Relaxed structures from a DFT study of Sb on Sn's site in Zn2SnO4 (P4122)

They can include metastable forms and reference structures, such as a clean host or a free molecule. Learned potentials proposed many of the starting structures, and made any amorphous part.

A periodic cell (O64SbSn15Zn32, charge +1), relaxed in r2SCAN:
112
Lattice="6.133 6.133 -8.6148 6.133 -6.133 -8.6148 -6.133 6.133 -8.6148" pbc="T T T"
Zn 4.746 6.13 -23.692
O 6.075 4.571 -23.645
O 4.559 3.205 -21.624
O 4.563 6.071 -21.591
O 7.712 3.205 -21.456
Zn 6.135 4.761 -21.539
Zn 4.573 7.689 -20.459
O 2.922 4.546 -19.468
Sn 7.571 3.07 -19.386
O 6.189 4.563 -19.436
O 6.195 1.565 -19.318
O 9.064 1.577 -19.3
O 2.923 7.714 -19.303
O 2.966 1.576 -19.229
Zn 4.57 4.598 -18.33
O 1.633 0.114 -17.26
O 7.697 0.053 -17.282
O 1.64 2.897 -17.305
O 7.703 2.924 -17.314
O 1.572 6.191 -17.287
O 1.579 9.071 -17.316
O 4.497 0.118 -17.206
O 10.7 0.055 -17.185
Zn 6.16 1.375 -17.231
Sn 9.199 1.432 -17.231
Sb 3.058 1.453 -17.236
O 4.486 2.89 -17.163
O 4.559 6.19 -17.178
Sn 3.066 7.578 -17.232
Zn 1.56 4.599 -16.134
Zn 1.566 10.692 -16.136
O 3.171 1.574 -15.24
O 9.334 1.576 -15.163
O 3.209 7.714 -15.163
Zn 4.763 -0.013 -15.061
O -0.062 1.565 -15.147
O 6.052 1.562 -15.149
Sn -1.439 3.067 -15.078
Sn 4.701 3.076 -15.07
Zn -1.379 6.135 -15.081
Zn 4.754 6.141 -15.077
O -0.055 7.696 -15.134
Sn -1.43 9.195 -15.083
O 3.218 -1.562 -14.999
O 6.073 -1.559 -15.034
O 9.344 -1.579 -14.994
O 3.209 4.545 -14.999
O -0.06 4.563 -15.028
O 6.071 4.566 -15.037
Zn 1.523 1.56 -13.985
Zn 7.69 1.557 -14.005
Zn 1.56 7.69 -14.005
O 4.564 -2.924 -13.005
O 4.561 -0.051 -12.983
O -1.582 3.206 -13.007
O 4.549 3.193 -13.016
O -1.57 6.074 -12.974
O 4.568 6.069 -12.976
Sn 3.065 -1.437 -12.925
Zn 6.131 -1.369 -12.925
Sn 9.2 -1.441 -12.929
O 1.571 -0.058 -12.877
O 7.698 -0.063 -12.875
Sn 3.066 4.696 -12.927
Zn -0.003 4.76 -12.924
Zn 6.135 4.765 -12.925
O 1.569 6.071 -12.874
O 7.716 -2.938 -12.834
O 1.576 3.205 -12.84
O 7.699 3.209 -12.843
Zn -1.522 7.693 -11.867
Zn 4.569 1.556 -11.833
Zn 4.576 7.688 -11.845
O 2.927 -1.576 -10.858
O -3.218 4.571 -10.852
O 2.921 4.552 -10.859
Sn 7.566 -3.063 -10.784
O 6.196 -1.569 -10.814
Zn 1.378 0 -10.77
Zn 7.511 0.007 -10.773
Sn 1.425 3.061 -10.766
Sn 7.562 3.067 -10.769
O 0.055 4.572 -10.819
O 6.192 4.573 -10.816
Zn 1.386 6.129 -10.774
O 6.212 -4.571 -10.701
O 0.054 1.561 -10.714
O 2.923 1.576 -10.686
O 6.192 1.565 -10.715
Zn 4.565 -1.552 -9.692
Zn -1.568 4.56 -9.712
Zn 4.563 4.562 -9.696
O 1.569 0.058 -8.672
O 1.576 2.923 -8.701
Zn 6.107 -4.757 -8.619
O 4.565 0.057 -8.564
Zn 0.002 1.369 -8.616
Sn 3.067 1.434 -8.615
Zn 6.13 1.371 -8.616
O 4.563 -3.209 -8.537
O -1.579 2.939 -8.532
O 4.557 2.924 -8.536
Zn 1.569 -1.55 -7.543
Zn 1.568 4.561 -7.539
O -0.06 1.566 -6.519
O 3.208 1.576 -6.547
Sn -1.429 3.067 -6.462
O 3.206 -1.577 -6.378
Zn 1.563 1.557 -5.399
Sn 3.064 -1.434 -4.311
O 1.572 -0.05 -4.25
Zn 1.367 -0.011 -2.171

A periodic cell (O64SbSn15Zn32, charge -1), relaxed in r2SCAN:
112
Lattice="6.133 6.133 -8.6148 6.133 -6.133 -8.6148 -6.133 6.133 -8.6148" pbc="T T T"
Zn 4.753 6.142 -23.687
O 6.084 4.582 -23.634
O 4.561 3.211 -21.615
O 4.566 6.082 -21.589
O 7.71 3.213 -21.451
Zn 6.136 4.768 -21.535
Zn 4.565 7.697 -20.454
O 2.926 4.556 -19.462
Sn 7.569 3.074 -19.378
O 6.19 4.572 -19.435
O 6.187 1.57 -19.307
O 9.063 1.582 -19.298
O 2.919 7.715 -19.296
O 2.948 1.577 -19.233
Zn 4.57 4.595 -18.324
O 1.612 0.096 -17.263
O 7.695 0.054 -17.279
O 1.617 2.909 -17.304
O 7.703 2.927 -17.306
O 1.571 6.188 -17.287
O 1.575 9.068 -17.307
O 4.521 0.096 -17.187
O 10.702 0.053 -17.171
Sb 3.063 1.436 -17.221
Zn 6.158 1.389 -17.222
Sn 9.199 1.429 -17.227
O 4.561 6.187 -17.167
Sn 3.067 7.573 -17.225
O 4.512 2.903 -17.15
Zn 1.562 4.601 -16.126
O 3.183 1.579 -15.215
O 9.334 1.582 -15.155
O 3.212 7.716 -15.155
O -0.057 1.572 -15.143
O 6.059 1.566 -15.145
Sn -1.438 3.075 -15.074
Sn 4.707 3.086 -15.056
Zn -1.381 6.146 -15.07
Zn 4.754 6.146 -15.068
O -0.047 7.702 -15.133
Sn -1.419 9.205 -15.076
O 3.221 -1.559 -14.994
O 6.083 -1.558 -15.02
O 9.348 -1.573 -14.992
Zn 4.776 -0.004 -15.047
O -0.059 4.573 -15.017
O 3.205 4.56 -14.99
O 6.075 4.577 -15.025
Zn 1.529 1.568 -13.986
Zn 7.688 1.568 -14.001
Zn 1.565 7.698 -13.999
O 4.565 -2.919 -13
O 4.566 -0.045 -12.975
O -1.582 3.213 -13.001
O 4.545 3.201 -12.999
O -1.569 6.086 -12.97
O 4.573 6.081 -12.969
Sn 3.068 -1.426 -12.921
Zn 6.133 -1.367 -12.918
Sn 9.197 -1.425 -12.925
O 7.692 -0.051 -12.867
O 1.569 -0.047 -12.866
Sn -3.069 4.709 -12.916
Sn 3.067 4.708 -12.914
Zn -0.004 4.768 -12.919
Zn 6.133 4.765 -12.922
O 1.565 6.083 -12.862
O 7.718 -2.93 -12.84
O 1.57 3.213 -12.837
O 7.698 3.214 -12.838
Zn 4.565 1.563 -11.828
Zn -1.534 7.7 -11.848
Sn 7.557 -3.053 -10.785
O 2.927 -1.568 -10.85
O 6.19 -1.559 -10.812
Zn 1.379 0.012 -10.768
Zn 7.51 0.012 -10.772
Sn 1.418 3.072 -10.762
Sn 7.555 3.072 -10.764
O -3.222 4.575 -10.841
O 0.047 4.581 -10.818
O 2.916 4.561 -10.846
O 6.18 4.575 -10.818
Zn 1.376 6.139 -10.763
O 6.202 -4.567 -10.689
O 0.046 1.569 -10.706
O 2.919 1.581 -10.683
O 6.185 1.569 -10.703
Zn 4.565 -1.547 -9.688
Zn -1.571 4.562 -9.705
Zn 4.561 4.571 -9.691
O 1.567 0.059 -8.669
O 1.575 2.928 -8.692
Zn 6.106 -4.747 -8.613
O 4.565 0.06 -8.553
Zn -0.001 1.368 -8.614
Sn 3.066 1.436 -8.611
Zn 6.131 1.368 -8.611
O 4.563 -3.206 -8.532
O -1.575 2.936 -8.53
O 4.556 2.929 -8.53
Zn 1.566 -1.549 -7.535
Zn -4.562 4.563 -7.518
Zn 1.57 4.57 -7.532
O -0.052 1.569 -6.52
O 3.213 1.581 -6.539
Sn -1.423 3.071 -6.458
O 3.204 -1.568 -6.373
Zn 1.567 1.561 -5.395
O 1.565 -0.044 -4.244
Zn -1.557 1.567 -3.22
Zn 1.352 -0.004 -2.171

A periodic cell (O160SbSn39Zn80, charge +1), relaxed in r2SCAN:
280
Lattice="6.133 12.266 -8.6148 6.133 12.266 8.6148 12.266 -6.133 -8.6148" pbc="T T T"
Zn 17.01 6.134 -15.075
O 18.337 7.705 -15.147
O 16.826 3.211 -13.011
O 16.833 6.076 -12.981
O 16.821 9.341 -13.01
Sn 15.33 4.7 -12.926
O 13.832 6.076 -12.869
Zn 18.394 10.894 -12.92
O 13.839 9.341 -12.837
O 19.977 9.335 -12.842
Zn 16.838 7.694 -11.849
O 15.194 4.556 -10.855
O 15.19 10.692 -10.852
Zn 13.644 0.01 -10.772
Sn 13.699 3.069 -10.771
O 12.325 4.569 -10.824
Zn 13.643 6.135 -10.77
Sn 13.698 9.201 -10.767
Sn 19.827 9.198 -10.765
O 12.323 10.71 -10.809
O 18.458 10.7 -10.825
Zn 19.774 12.266 -10.768
O 12.326 1.567 -10.715
O 15.196 1.575 -10.687
O 12.323 7.704 -10.712
O 15.194 7.714 -10.686
O 18.457 7.697 -10.72
O 18.457 13.83 -10.716
O 21.327 13.841 -10.687
Zn 10.704 4.582 -9.699
Zn 16.838 4.579 -9.698
Zn 10.696 10.698 -9.712
Zn 16.839 10.71 -9.696
O 13.838 0.056 -8.672
O 13.845 2.925 -8.7
O 13.837 6.192 -8.671
O 7.717 9.076 -8.697
O 13.844 9.059 -8.697
O 13.832 12.323 -8.662
O 19.965 12.324 -8.669
O 19.976 15.191 -8.7
Zn 12.236 -4.748 -8.617
O 10.701 0.062 -8.561
Zn 12.265 1.381 -8.616
Sn 15.336 1.439 -8.617
O 10.7 6.199 -8.562
O 16.835 6.191 -8.562
Zn 12.271 7.505 -8.615
Zn 18.399 7.508 -8.615
Sn 9.202 7.57 -8.616
Sn 15.337 7.566 -8.617
O 16.834 12.323 -8.559
O 7.76 12.379 -8.637
O 10.634 12.379 -8.582
Zn 12.292 13.637 -8.607
Zn 18.4 13.642 -8.615
Sn 15.34 13.699 -8.616
Sn 21.465 13.698 -8.616
O 10.688 2.934 -8.535
O 10.684 9.08 -8.531
O 16.823 9.063 -8.531
O 16.818 15.198 -8.531
Zn 13.829 -1.523 -7.514
Zn 7.688 4.574 -7.544
Zn 13.822 4.573 -7.543
Zn 7.706 10.69 -7.513
Zn 13.836 10.697 -7.539
Zn 19.953 10.704 -7.545
Zn 19.951 16.836 -7.545
O 9.306 13.847 -6.613
O 9.338 -4.553 -6.549
Sn 10.823 -3.06 -6.463
Zn 10.888 0.006 -6.461
O 9.341 1.58 -6.546
O 12.208 1.568 -6.518
O 15.477 1.574 -6.546
Sn 10.834 3.071 -6.465
Zn 10.89 6.133 -6.462
Zn 17.022 6.133 -6.462
O 6.076 7.704 -6.515
O 9.339 7.723 -6.547
O 12.21 7.7 -6.518
O 15.477 7.71 -6.544
O 18.341 7.697 -6.513
Sn 4.7 9.203 -6.465
Sn 10.841 9.197 -6.461
Sn 16.97 9.199 -6.461
Zn 17.025 12.266 -6.46
O 12.187 13.828 -6.528
O 15.468 13.846 -6.546
O 18.338 13.832 -6.514
O 21.608 13.842 -6.545
Sn 16.968 15.336 -6.462
Zn 17.025 18.402 -6.462
O 9.334 -1.574 -6.38
O 12.208 -1.569 -6.412
O 9.335 4.558 -6.379
O 12.208 4.569 -6.408
O 15.472 4.556 -6.378
O 6.077 10.71 -6.419
O 9.355 10.709 -6.38
O 12.206 10.709 -6.422
O 15.475 10.688 -6.376
O 18.344 10.698 -6.4
Zn 10.9 12.257 -6.434
Sn 10.842 15.344 -6.446
O 12.207 16.831 -6.422
O 15.47 16.823 -6.379
O 18.341 16.835 -6.407
O 21.605 16.824 -6.383
Zn 7.697 1.556 -5.392
Zn 13.827 1.56 -5.39
Zn 7.694 7.686 -5.388
Zn 13.831 7.685 -5.391
Zn 7.651 13.828 -5.367
Zn 13.83 13.822 -5.388
Zn 19.961 13.82 -5.39
Zn 19.956 19.957 -5.387
O 10.696 -0.059 -4.364
O 4.552 3.201 -4.386
O 10.688 3.207 -4.394
O 16.825 3.208 -4.39
O 4.567 6.07 -4.355
O 10.698 6.076 -4.364
O 16.838 6.072 -4.354
O 10.693 9.346 -4.394
O 16.83 9.342 -4.386
O 10.694 12.215 -4.366
O 16.83 12.208 -4.358
O 10.674 15.454 -4.394
O 16.818 15.474 -4.392
O 10.702 18.333 -4.363
O 16.831 18.342 -4.362
Zn 6.133 -1.375 -4.307
Sn 9.195 -1.432 -4.309
O 7.696 -0.055 -4.25
O 13.832 -0.062 -4.26
Sn 9.199 4.7 -4.309
Sn 15.331 4.699 -4.308
Zn 6.135 4.757 -4.308
Zn 12.265 4.758 -4.308
O 7.698 6.073 -4.251
O 13.834 6.075 -4.254
Sn 9.199 10.832 -4.302
Sn 15.331 10.834 -4.308
Zn 6.13 10.89 -4.307
Zn 12.267 10.886 -4.303
Zn 18.393 10.896 -4.308
O 7.701 12.209 -4.261
O 13.826 12.207 -4.26
Sn 9.198 16.967 -4.3
Zn 12.269 17.026 -4.303
Sn 15.332 16.968 -4.309
Zn 18.398 17.025 -4.308
O 13.831 18.342 -4.255
O 7.706 3.204 -4.222
O 13.845 3.203 -4.226
O 7.712 9.341 -4.229
O 13.844 9.338 -4.228
O 19.989 9.321 -4.214
O 19.963 12.201 -4.25
O 13.834 15.473 -4.231
O 19.979 15.468 -4.226
Zn 4.608 1.559 -3.244
Zn 10.712 1.563 -3.238
Zn 4.579 7.699 -3.239
Zn 10.713 7.693 -3.236
Zn 16.842 7.694 -3.237
Zn 10.705 13.817 -3.211
Zn 16.843 13.831 -3.235
Zn 10.709 19.959 -3.235
Zn 16.846 19.96 -3.237
Zn 7.521 0.002 -2.155
Sn 7.572 3.067 -2.154
Sn 13.697 3.064 -2.156
O 2.923 4.54 -2.236
O 6.189 4.56 -2.2
O 9.058 4.557 -2.237
O 12.324 4.565 -2.21
O 15.19 4.555 -2.238
Zn 7.512 6.134 -2.154
Zn 13.64 6.132 -2.155
Sn 7.566 9.197 -2.155
Sn 13.698 9.199 -2.157
Sn 19.824 9.208 -2.162
O 6.193 10.699 -2.211
O 9.058 10.692 -2.238
O 12.325 10.702 -2.21
O 15.19 10.691 -2.239
O 18.461 10.699 -2.191
Zn 13.644 12.267 -2.153
Sn 13.698 15.332 -2.156
O 9.058 16.817 -2.237
O 12.322 16.832 -2.211
O 15.188 16.825 -2.24
Zn 13.642 18.398 -2.151
Sn 13.695 21.461 -2.154
O 6.189 1.568 -2.078
O 9.061 1.578 -2.068
O 6.191 7.697 -2.101
O 9.064 7.714 -2.074
O 12.326 7.699 -2.101
O 15.201 7.715 -2.071
O 18.476 7.696 -2.083
Zn 7.507 12.264 -2.15
O 9.055 13.841 -2.07
O 12.325 13.831 -2.099
O 15.193 13.846 -2.074
O 12.323 19.965 -2.098
O 15.197 19.988 -2.069
O 2.959 1.58 -1.996
Zn 4.569 4.599 -1.097
Zn 10.707 4.581 -1.082
Zn 16.827 4.571 -1.08
Zn 10.706 10.712 -1.08
Zn 16.827 10.719 -1.08
Zn 10.706 16.844 -1.078
O 1.639 2.902 -0.068
O 7.699 2.921 -0.079
O 7.701 6.195 -0.056
O 13.832 6.192 -0.056
O 7.711 9.06 -0.085
O 13.846 9.063 -0.087
O 7.7 12.326 -0.052
O 13.835 12.328 -0.054
O 7.709 15.191 -0.082
O 13.841 15.195 -0.086
O 13.832 18.465 -0.053
Sb 3.063 1.457 0.002
O 16.836 6.194 0.048
Zn 6.135 7.511 0
Zn 12.265 7.511 0
Sn 9.203 7.571 -0.003
Sn 15.326 7.567 -0.002
Zn 12.268 13.643 0.002
Sn 9.2 13.699 0.001
Sn 15.334 13.705 -0.002
Zn 12.264 19.774 0.001
O 4.492 2.899 0.077
O 4.565 6.185 0.058
O 10.7 6.194 0.054
O 4.559 9.061 0.082
O 10.69 9.066 0.083
O 16.829 9.061 0.078
O 10.701 12.327 0.052
O 10.687 15.195 0.082
O 10.699 18.457 0.056
O 10.689 21.327 0.081
Zn 7.703 4.579 1.07
Zn 7.688 10.704 1.07
Zn 13.817 10.709 1.071
O 6.077 7.703 2.1
O 9.34 7.714 2.069
O 12.207 7.704 2.1
O 9.343 13.841 2.072
O 12.206 13.833 2.103
O 3.209 4.541 2.239
Zn 4.763 6.144 2.159
Sn 4.702 9.204 2.152
Sn 10.832 9.203 2.152
O 6.078 10.702 2.21
O 9.336 10.692 2.238
O 12.205 10.704 2.211
Zn 10.89 12.267 2.152
Sn 10.835 15.334 2.15
O 9.336 16.816 2.238
O 12.206 16.835 2.21
Zn 10.891 18.402 2.155
Zn 7.697 7.691 3.225
Zn 7.696 13.816 3.216
O 10.687 9.346 4.227
Sn 9.197 10.833 4.304
Zn 6.133 10.887 4.305
O 10.695 12.209 4.263
Sn 9.2 16.966 4.301
O 7.709 9.344 4.394
O 7.704 12.217 4.375
O 6.195 10.705 6.424
O 9.045 10.708 6.383
Zn 7.496 12.254 6.448

A periodic cell (O64SbSn15Zn32, charge +1), relaxed in HSE06:
112
Lattice="6.133 6.133 -8.6148 6.133 -6.133 -8.6148 -6.133 6.133 -8.6148" pbc="T T T"
Zn 4.739 6.13 -23.692
O 4.55 3.199 -21.631
O 4.559 6.057 -21.588
Zn 6.134 4.748 -21.54
O 7.721 3.203 -21.447
Zn 4.576 7.686 -20.463
O 2.925 4.537 -19.48
Sn 7.58 3.067 -19.387
O 6.206 4.555 -19.433
O 6.211 1.572 -19.32
O 9.068 1.585 -19.291
O 2.926 7.722 -19.292
O 2.962 1.588 -19.227
Zn 4.575 4.609 -18.335
O 1.632 0.121 -17.258
O 7.704 0.068 -17.279
O 1.641 2.907 -17.312
O 7.712 2.925 -17.323
O 1.576 6.207 -17.282
O 1.588 9.076 -17.324
O 4.497 0.123 -17.208
O 10.695 0.068 -17.186
Zn 6.161 1.383 -17.229
Sn 9.2 1.437 -17.232
Sb 3.063 1.465 -17.236
O 4.555 6.206 -17.182
Sn 3.066 7.581 -17.232
O 4.489 2.905 -17.149
Zn 1.555 4.611 -16.129
Zn 1.565 10.692 -16.131
O 3.173 1.589 -15.243
O 9.329 1.584 -15.173
O 3.207 7.722 -15.173
Zn 4.759 -0.01 -15.057
O -0.078 1.573 -15.145
O 6.038 1.571 -15.144
Sn -1.448 3.066 -15.079
Sn 4.699 3.079 -15.065
Zn -1.387 6.135 -15.08
Zn 4.749 6.139 -15.078
O -0.07 7.705 -15.127
Sn -1.437 9.196 -15.082
O 3.217 -1.57 -14.986
O 9.34 -1.588 -14.984
O 3.206 4.537 -14.986
O -0.076 4.556 -15.031
O 6.059 4.558 -15.043
O -0.071 10.697 -15.035
Zn 1.514 1.553 -13.987
Zn 7.684 1.552 -14.001
Zn 1.557 7.685 -14.002
O 4.556 -2.927 -13.016
O 4.556 -0.067 -12.979
O -1.589 3.203 -13.019
O 4.538 3.186 -13.021
O -1.575 6.06 -12.97
O 4.564 6.054 -12.974
Sn 3.068 -1.443 -12.921
Zn 6.13 -1.383 -12.923
Sn 9.199 -1.443 -12.929
O 1.575 -0.073 -12.88
O 7.701 -0.079 -12.876
Zn -0.002 4.748 -12.924
Sn 3.067 4.689 -12.922
Zn 6.135 4.75 -12.927
O 1.574 6.056 -12.877
O 7.726 -2.946 -12.826
O 1.583 3.198 -12.834
O 7.708 3.206 -12.834
Zn -1.513 7.686 -11.865
Zn 4.573 1.548 -11.832
Zn 4.58 7.685 -11.849
O 2.93 -1.584 -10.864
O 2.925 4.545 -10.866
O -3.219 4.562 -10.865
Sn 7.568 -3.058 -10.78
O 6.208 -1.576 -10.808
Zn 1.385 0.002 -10.77
Zn 7.516 0.006 -10.772
Sn 1.434 3.064 -10.769
Sn 7.568 3.065 -10.771
O 0.069 4.564 -10.815
O 6.206 4.565 -10.812
Zn 1.393 6.13 -10.773
O 6.225 -4.563 -10.707
O 0.069 1.571 -10.723
O 2.925 1.585 -10.676
O 6.205 1.573 -10.717
Zn 4.57 -1.549 -9.687
Zn -1.567 4.56 -9.719
Zn 4.569 4.569 -9.693
O 1.573 0.073 -8.67
O 1.584 2.929 -8.71
Zn 6.104 -4.748 -8.62
O 4.559 0.072 -8.566
Zn 0.002 1.382 -8.62
Sn 3.067 1.442 -8.616
Zn 6.13 1.383 -8.615
O 4.553 -3.208 -8.528
O -1.589 2.944 -8.526
O 4.549 2.929 -8.526
Zn 1.563 -1.549 -7.548
Zn 1.563 4.568 -7.542
O 3.206 1.584 -6.557
O -0.073 1.573 -6.518
Sn -1.436 3.066 -6.464
O 3.202 -1.585 -6.371
O -0.074 4.566 -6.424
Zn 1.559 1.549 -5.402
Sn 3.064 -1.442 -4.314
O 1.575 -0.067 -4.256
Zn 1.371 -0.011 -2.177

A periodic cell (O64SbSn15Zn32, net moment 1 μB), relaxed in HSE06:
112
Lattice="6.133 6.133 -8.6148 6.133 -6.133 -8.6148 -6.133 6.133 -8.6148" pbc="T T T"
Zn 4.742 6.135 -23.685
O 6.064 4.569 -23.641
O 4.55 3.206 -21.623
O 4.558 6.064 -21.583
Zn 6.134 4.753 -21.534
O 7.72 3.209 -21.439
O 2.926 4.545 -19.472
Sn 7.576 3.072 -19.376
O 6.204 4.563 -19.429
O 6.208 1.577 -19.314
O 9.066 1.588 -19.287
O 2.926 7.728 -19.287
O 2.961 1.589 -19.221
Zn 4.576 4.609 -18.323
O 1.631 0.126 -17.254
O 7.704 0.074 -17.275
O 1.644 2.905 -17.304
O 7.71 2.93 -17.315
O 1.575 6.211 -17.278
O 1.587 9.077 -17.318
O 4.498 0.128 -17.198
O 10.693 0.074 -17.177
Zn 6.16 1.391 -17.224
Sn 9.198 1.445 -17.225
Sb 3.062 1.46 -17.229
O 4.556 6.21 -17.174
Sn 3.066 7.582 -17.225
O 4.487 2.904 -17.145
Zn 1.554 4.61 -16.129
Zn 1.563 10.701 -16.13
O 3.172 1.591 -15.233
O 9.331 1.587 -15.164
O 3.206 7.727 -15.164
Zn 4.761 -0.006 -15.054
O -0.077 1.578 -15.138
O 6.041 1.575 -15.138
Sn -1.446 3.073 -15.074
Sn 4.702 3.087 -15.059
Zn -1.386 6.14 -15.074
Zn 4.749 6.143 -15.071
O -0.07 7.711 -15.123
Sn -1.436 9.205 -15.073
O 3.214 -1.566 -14.982
O 6.062 -1.561 -15.03
O 9.338 -1.58 -14.98
O 3.204 4.545 -14.98
O -0.073 4.563 -15.022
O 6.062 4.566 -15.031
Zn 1.518 1.559 -13.981
Zn 7.685 1.559 -13.994
Zn 1.555 7.693 -13.994
O 4.556 -2.921 -13.009
O 4.557 -0.058 -12.975
O -1.589 3.208 -13.012
O 4.542 3.195 -13.013
O -1.575 6.067 -12.967
O 4.562 6.062 -12.969
Sn 3.068 -1.434 -12.918
Zn 6.13 -1.378 -12.918
Sn 9.199 -1.437 -12.923
O 1.574 -0.066 -12.871
O 7.702 -0.071 -12.868
Sn 3.066 4.696 -12.915
Zn -0.002 4.753 -12.918
Zn 6.134 4.756 -12.919
O 1.573 6.064 -12.869
O 7.722 -2.937 -12.821
O 1.582 3.206 -12.829
O 7.708 3.212 -12.828
Zn -1.519 7.691 -11.857
Zn -1.556 1.559 -11.842
Zn 4.574 1.556 -11.827
O 2.929 -1.579 -10.859
O -3.216 4.567 -10.856
O 2.926 4.553 -10.858
Sn 7.564 -3.051 -10.774
O 6.203 -1.568 -10.806
Zn 1.384 0.007 -10.764
Zn 7.515 0.011 -10.766
Sn 1.434 3.071 -10.764
Sn 7.566 3.074 -10.765
O 0.067 4.568 -10.811
O 6.202 4.572 -10.806
Zn 1.389 6.134 -10.767
O 6.222 -4.56 -10.699
O 0.068 1.578 -10.714
O 2.925 1.59 -10.672
O 6.205 1.579 -10.709
Zn 4.569 -1.545 -9.682
Zn -1.565 4.569 -9.707
Zn 4.569 4.574 -9.684
O 1.573 0.077 -8.665
O 1.584 2.932 -8.705
Zn 6.105 -4.742 -8.613
O 4.558 0.077 -8.558
Zn 0.002 1.388 -8.613
Sn 3.065 1.443 -8.611
Zn 6.129 1.388 -8.609
O 4.554 -3.202 -8.522
O -1.588 2.945 -8.519
O 4.547 2.932 -8.517
Zn 1.563 -1.545 -7.541
Zn 1.562 4.574 -7.538
O 3.206 1.591 -6.551
O -0.074 1.579 -6.513
Sn -1.435 3.074 -6.456
O 3.202 -1.578 -6.364
Zn 1.557 1.557 -5.394
Sn 3.065 -1.434 -4.307
O 1.575 -0.059 -4.248
Zn -1.554 1.558 -3.228
Zn 1.37 -0.006 -2.169

A periodic cell (O64SbSn15Zn32, charge +1), relaxed in DD-RSH-CAM:
112
Lattice="6.133 6.133 -8.6148 6.133 -6.133 -8.6148 -6.133 6.133 -8.6148" pbc="T T T"
Zn 4.728 6.13 -23.692
O 4.542 3.198 -21.642
O 4.553 6.039 -21.587
Zn 6.134 4.736 -21.539
O 7.729 3.202 -21.436
Zn 4.581 7.681 -20.463
O 2.926 4.529 -19.49
Sn 7.589 3.067 -19.387
O 6.224 4.55 -19.432
O 6.229 1.578 -19.323
O 9.068 1.593 -19.28
O 2.926 7.73 -19.281
O 2.963 1.596 -19.211
Zn 4.582 4.616 -18.336
O 1.641 0.141 -17.257
O 7.709 0.086 -17.278
O 1.653 2.904 -17.321
O 7.72 2.925 -17.334
O 1.581 6.225 -17.28
O 1.597 9.077 -17.334
O 4.489 0.144 -17.208
O 10.69 0.087 -17.187
Zn 6.161 1.396 -17.232
Sn 9.2 1.446 -17.232
Sb 3.063 1.475 -17.236
O 4.551 6.224 -17.185
Sn 3.066 7.59 -17.232
O 4.477 2.902 -17.14
Zn 1.549 4.618 -16.128
Zn 1.559 10.697 -16.13
O 3.171 1.597 -15.259
O 9.329 1.592 -15.184
O 3.206 7.73 -15.184
Zn 4.745 -0.011 -15.056
O -0.096 1.578 -15.141
O 6.018 1.576 -15.145
Sn -1.458 3.067 -15.079
Sn 4.687 3.079 -15.067
Zn -1.399 6.135 -15.08
Zn 4.737 6.14 -15.078
O -0.088 7.711 -15.126
Sn -1.447 9.196 -15.082
O 3.215 -1.58 -14.974
O 9.34 -1.596 -14.973
O 3.205 4.529 -14.975
O -0.093 4.551 -15.032
O 6.04 4.552 -15.046
O -0.088 10.69 -15.036
Zn 1.507 1.546 -13.987
Zn 7.678 1.545 -14.001
Zn 1.551 7.679 -14.002
O 4.548 -2.928 -13.027
O 4.551 -0.085 -12.978
O -1.597 3.202 -13.03
O 4.529 3.185 -13.033
O -1.58 6.043 -12.969
O 4.559 6.036 -12.973
Sn 3.067 -1.452 -12.921
Sn 9.2 -1.452 -12.929
Zn 6.13 -1.395 -12.923
O 1.58 -0.09 -12.881
O 7.706 -0.097 -12.877
Zn -0.002 4.736 -12.925
Sn 3.066 4.68 -12.922
Zn 6.135 4.737 -12.928
O 1.58 6.039 -12.878
O 7.735 -2.947 -12.814
O 1.591 3.197 -12.824
O 7.716 3.205 -12.823
Zn -1.506 7.679 -11.865
Zn 4.579 1.542 -11.832
Zn 4.586 7.679 -11.849
O 2.931 -1.592 -10.874
O 2.926 4.537 -10.877
O -3.217 4.553 -10.876
Sn 7.579 -3.058 -10.778
O 6.227 -1.583 -10.805
Zn 1.397 0.002 -10.77
Zn 7.528 0.007 -10.771
Sn 1.445 3.064 -10.769
Sn 7.578 3.066 -10.771
O 0.086 4.558 -10.814
O 6.224 4.56 -10.811
Zn 1.405 6.129 -10.773
O 6.245 -4.558 -10.706
O 0.087 1.578 -10.725
O 2.926 1.593 -10.665
O 6.223 1.579 -10.719
Zn 4.576 -1.543 -9.688
Zn -1.561 4.566 -9.72
Zn 4.575 4.575 -9.693
O 1.579 0.09 -8.668
O 1.592 2.93 -8.721
Zn 6.104 -4.735 -8.618
O 4.553 0.09 -8.567
Zn 0.003 1.395 -8.62
Zn 6.129 1.395 -8.615
Sn 3.067 1.451 -8.616
O 4.545 -3.207 -8.517
O -1.598 2.944 -8.516
O 4.54 2.93 -8.515
Zn 1.557 -1.542 -7.548
Zn 1.557 4.575 -7.542
O 3.205 1.593 -6.568
O -0.09 1.579 -6.517
Sn -1.446 3.066 -6.464
O 3.201 -1.593 -6.361
O -0.092 4.561 -6.425
Zn 1.553 1.543 -5.402
Sn 3.064 -1.451 -4.314
O 1.58 -0.085 -4.258
Zn 1.385 -0.012 -2.178
